Relaxed structures: Fm-3m Pt(111) on R-3m SmSI(0001)

19 cells of Pt(111) on 7 of SmSI(0001), with [2-53] along [41-50]; the film is strained by −0.6% and −0.6% in the plane and +1.0% along its normal. The learned potential PET-MAD placed the film on the substrate, for up to three pairs of terminations. DFT then relaxed up to 6 Å on each side of the interface, with the rest of the substrate held and the rest of the film rigid, and the same atoms of each slab alone.

The interface (I28Pt114S28Sm28), relaxed in r2SCAN+rVV10:
198
Lattice="-2.2784 11.8387 0 -9.1134 -7.8925 0 0 0 46.08" pbc="T T F"
I -6.835 -3.945 6.815
I -9.114 0.001 6.815
I -4.557 0.001 6.815
I 0 0.001 6.815
I -6.835 3.947 6.815
I -2.279 3.947 6.815
I -4.557 7.894 6.815
Sm -9.115 -5.262 8.758
Sm -6.836 -1.315 8.758
Sm -2.28 -1.315 8.758
Sm -9.114 2.631 8.758
Sm -4.558 2.631 8.758
Sm -6.836 6.577 8.758
Sm -2.28 6.577 8.758
S -9.113 -2.63 9.476
S -4.556 -2.63 9.476
S -6.834 1.316 9.476
S -2.277 1.316 9.476
S -9.113 5.262 9.476
S -4.556 5.262 9.476
S -2.277 9.209 9.476
S -9.113 -5.262 11.485
S -6.835 -1.315 11.485
S -2.278 -1.315 11.485
S -9.113 2.631 11.485
S -4.557 2.631 11.485
S -6.835 6.577 11.485
S -2.278 6.577 11.485
Sm -9.113 -2.631 12.247
Sm -4.557 -2.631 12.247
Sm -6.835 1.315 12.247
Sm -2.278 1.315 12.247
Sm -9.113 5.262 12.247
Sm -4.557 5.262 12.247
Sm -2.278 9.208 12.247
I -6.835 -3.946 14.249
I -9.113 0 14.249
I -4.557 0 14.249
I 0 0 14.249
I -6.835 3.946 14.249
I -2.278 3.946 14.249
I -4.557 7.892 14.249
I -9.113 -5.262 17.566
I -6.835 -1.315 17.566
I -2.278 -1.315 17.566
I -9.113 2.631 17.566
I -4.557 2.631 17.566
I -6.835 6.577 17.566
I -2.278 6.577 17.566
Sm -9.113 -2.631 19.568
Sm -4.557 -2.631 19.568
Sm -6.835 1.315 19.568
Sm -2.278 1.315 19.568
Sm -9.113 5.262 19.568
Sm -4.557 5.262 19.568
Sm -2.278 9.208 19.568
S -6.835 -3.946 20.329
S -9.113 0 20.329
S -4.557 0 20.329
S 0 0 20.329
S -6.835 3.946 20.329
S -2.278 3.946 20.329
S -4.557 7.892 20.329
S -9.11 -2.642 22.389
S -4.555 -2.63 22.369
S -6.824 1.33 22.387
S -2.287 1.322 22.392
S -9.133 5.263 22.384
S -4.546 5.264 22.388
S -2.279 9.193 22.385
Sm -6.824 -3.948 23.123
Sm -9.094 0.001 23.118
Sm -4.562 -0.005 23.123
Sm -2.275 3.948 23.134
Sm -6.848 3.964 23.122
Sm -4.561 7.893 23.122
Sm -2.291 11.818 23.12
I -9.126 -5.323 25.115
I -6.808 -1.345 25.083
I -2.34 -1.326 25.093
I -9.125 2.624 25.072
I -4.586 2.695 25.115
I -6.82 6.601 25.08
I -2.204 6.589 25.111
Pt -9.236 -5.75 27.881
Pt -6.005 -2.235 27.92
Pt -3.352 -1.394 27.908
Pt -0.705 -0.572 27.948
Pt -8.037 -0.35 27.939
Pt -10.08 1.516 27.939
Pt -4.791 3.161 27.88
Pt -2.163 4 27.949
Pt -6.846 5.032 27.939
Pt -1.574 6.694 27.881
Pt -6.232 7.737 27.932
Pt -6.594 -4.927 27.961
Pt -8.633 -3.05 27.968
Pt -5.397 0.463 27.959
Pt -2.751 1.292 27.967
Pt -7.436 2.326 27.95
Pt -9.461 4.216 27.957
Pt -4.21 5.867 27.966
Pt -3.601 8.57 27.963
Pt -8.754 -7.273 30.23
Pt -5.519 -3.746 30.243
Pt -4.902 -1.056 30.233
Pt -9.598 -0.024 30.221
Pt -1.664 2.477 30.24
Pt -6.345 3.513 30.226
Pt -3.722 4.332 30.239
Pt -1.086 5.187 30.239
Pt -5.157 8.912 30.243
Pt -8.154 -4.583 30.252
Pt -7.549 -1.886 30.26
Pt -2.279 -0.227 30.259
Pt -6.957 0.809 30.255
Pt -4.313 1.647 30.252
Pt -8.99 2.684 30.269
Pt -8.385 5.381 30.258
Pt -5.753 6.22 30.259
Pt -3.118 7.042 30.254
Pt -2.51 9.751 30.253
Pt -7.655 -6.106 32.506
Pt -9.691 -4.23 32.506
Pt -7.055 -3.405 32.521
Pt -4.416 -2.571 32.504
Pt -9.098 -1.533 32.507
Pt -6.45 -0.706 32.504
Pt -3.818 0.127 32.519
Pt -1.177 0.962 32.509
Pt -8.499 1.159 32.511
Pt -5.858 2 32.504
Pt -3.215 2.824 32.508
Pt -10.534 3.044 32.513
Pt -7.885 3.864 32.515
Pt -5.253 4.692 32.507
Pt -2.623 5.526 32.506
Pt -7.294 6.571 32.506
Pt -4.655 7.399 32.522
Pt -2.013 8.227 32.504
Pt -4.058 10.095 32.505
Pt -9.202 -5.755 34.768
Pt -6.564 -4.924 34.768
Pt -8.603 -3.055 34.768
Pt -5.965 -2.224 34.768
Pt -3.326 -1.393 34.768
Pt -0.688 -0.563 34.768
Pt -8.003 -0.355 34.768
Pt -5.365 0.476 34.768
Pt -2.727 1.307 34.768
Pt -10.042 1.514 34.768
Pt -7.404 2.345 34.768
Pt -4.766 3.176 34.768
Pt -2.127 4.007 34.768
Pt -9.442 4.214 34.768
Pt -6.804 5.045 34.768
Pt -4.166 5.876 34.768
Pt -1.528 6.707 34.768
Pt -6.204 7.745 34.768
Pt -3.566 8.576 34.768
Pt -8.722 -7.279 37.039
Pt -8.122 -4.579 37.039
Pt -5.484 -3.748 37.039
Pt -7.522 -1.879 37.039
Pt -4.884 -1.048 37.039
Pt -2.246 -0.217 37.039
Pt -9.561 -0.01 37.039
Pt -6.923 0.821 37.039
Pt -4.285 1.652 37.039
Pt -1.647 2.483 37.039
Pt -8.961 2.69 37.039
Pt -6.323 3.521 37.039
Pt -3.685 4.352 37.039
Pt -1.047 5.183 37.039
Pt -8.362 5.39 37.039
Pt -5.724 6.221 37.039
Pt -3.086 7.052 37.039
Pt -5.124 8.921 37.039
Pt -2.486 9.752 37.039
Pt -7.646 -6.102 39.35
Pt -9.684 -4.233 39.35
Pt -7.046 -3.402 39.35
Pt -4.408 -2.572 39.35
Pt -9.084 -1.533 39.35
Pt -6.446 -0.702 39.35
Pt -3.808 0.129 39.35
Pt -1.17 0.959 39.35
Pt -8.485 1.167 39.35
Pt -5.847 1.998 39.35
Pt -3.209 2.829 39.35
Pt -10.523 3.036 39.35
Pt -7.885 3.867 39.35
Pt -5.247 4.698 39.35
Pt -2.609 5.529 39.35
Pt -7.286 6.567 39.35
Pt -4.648 7.398 39.35
Pt -2.01 8.229 39.35
Pt -4.048 10.098 39.35

The strained slab of Fm-3m Pt(111) alone (Pt114), relaxed in r2SCAN+rVV10:
114
Lattice="-2.2784 11.8387 0 -9.1134 -7.8925 0 0 0 25.6" pbc="T T F"
Pt -9.219 -5.761 7.083
Pt -6.581 -4.93 7.083
Pt -8.619 -3.061 7.083
Pt -5.981 -2.23 7.083
Pt -3.343 -1.399 7.083
Pt -0.705 -0.568 7.083
Pt -8.02 -0.361 7.083
Pt -5.381 0.47 7.083
Pt -2.743 1.301 7.083
Pt -10.058 1.509 7.083
Pt -7.42 2.339 7.083
Pt -4.782 3.17 7.083
Pt -2.144 4.001 7.083
Pt -9.459 4.209 7.083
Pt -6.82 5.04 7.083
Pt -4.182 5.87 7.083
Pt -1.544 6.701 7.083
Pt -6.221 7.739 7.083
Pt -3.583 8.57 7.083
Pt -8.737 -7.286 9.394
Pt -8.137 -4.586 9.394
Pt -5.499 -3.755 9.394
Pt -7.538 -1.886 9.394
Pt -4.9 -1.055 9.394
Pt -2.262 -0.225 9.394
Pt -9.576 -0.017 9.394
Pt -6.938 0.814 9.394
Pt -4.3 1.645 9.394
Pt -1.662 2.475 9.394
Pt -8.977 2.683 9.394
Pt -6.339 3.514 9.394
Pt -3.701 4.345 9.394
Pt -1.062 5.175 9.394
Pt -8.377 5.383 9.394
Pt -5.739 6.214 9.394
Pt -3.101 7.045 9.394
Pt -5.14 8.914 9.394
Pt -2.502 9.745 9.394
Pt -7.657 -6.109 11.665
Pt -9.695 -4.239 11.665
Pt -7.057 -3.408 11.665
Pt -4.419 -2.578 11.665
Pt -9.096 -1.539 11.665
Pt -6.458 -0.708 11.665
Pt -3.82 0.122 11.665
Pt -1.181 0.953 11.665
Pt -8.496 1.161 11.665
Pt -5.858 1.992 11.665
Pt -3.22 2.822 11.665
Pt -10.535 3.03 11.665
Pt -7.897 3.861 11.665
Pt -5.258 4.692 11.665
Pt -2.62 5.522 11.665
Pt -7.297 6.561 11.665
Pt -4.659 7.392 11.665
Pt -2.021 8.223 11.665
Pt -4.059 10.092 11.665
Pt -9.212 -5.762 13.935
Pt -6.574 -4.931 13.935
Pt -8.612 -3.062 13.935
Pt -5.974 -2.231 13.935
Pt -3.336 -1.4 13.935
Pt -0.698 -0.569 13.935
Pt -8.013 -0.361 13.935
Pt -5.375 0.469 13.935
Pt -2.737 1.3 13.935
Pt -10.051 1.508 13.935
Pt -7.413 2.339 13.935
Pt -4.775 3.169 13.935
Pt -2.137 4 13.935
Pt -9.452 4.208 13.935
Pt -6.814 5.039 13.935
Pt -4.176 5.869 13.935
Pt -1.538 6.7 13.935
Pt -6.214 7.739 13.935
Pt -3.576 8.569 13.935
Pt -8.731 -7.286 16.206
Pt -8.132 -4.586 16.206
Pt -5.494 -3.755 16.206
Pt -7.532 -1.885 16.206
Pt -4.894 -1.055 16.206
Pt -2.256 -0.224 16.206
Pt -9.571 -0.016 16.206
Pt -6.933 0.815 16.206
Pt -4.294 1.645 16.206
Pt -1.656 2.476 16.206
Pt -8.971 2.684 16.206
Pt -6.333 3.515 16.206
Pt -3.695 4.345 16.206
Pt -1.057 5.176 16.206
Pt -8.371 5.384 16.206
Pt -5.733 6.215 16.206
Pt -3.095 7.045 16.206
Pt -5.134 8.915 16.206
Pt -2.496 9.746 16.206
Pt -7.655 -6.109 18.517
Pt -9.694 -4.239 18.517
Pt -7.056 -3.409 18.517
Pt -4.418 -2.578 18.517
Pt -9.094 -1.539 18.517
Pt -6.456 -0.709 18.517
Pt -3.818 0.122 18.517
Pt -1.18 0.953 18.517
Pt -8.495 1.161 18.517
Pt -5.857 1.991 18.517
Pt -3.218 2.822 18.517
Pt -10.533 3.03 18.517
Pt -7.895 3.861 18.517
Pt -5.257 4.691 18.517
Pt -2.619 5.522 18.517
Pt -7.295 6.561 18.517
Pt -4.657 7.391 18.517
Pt -2.019 8.222 18.517
Pt -4.058 10.091 18.517
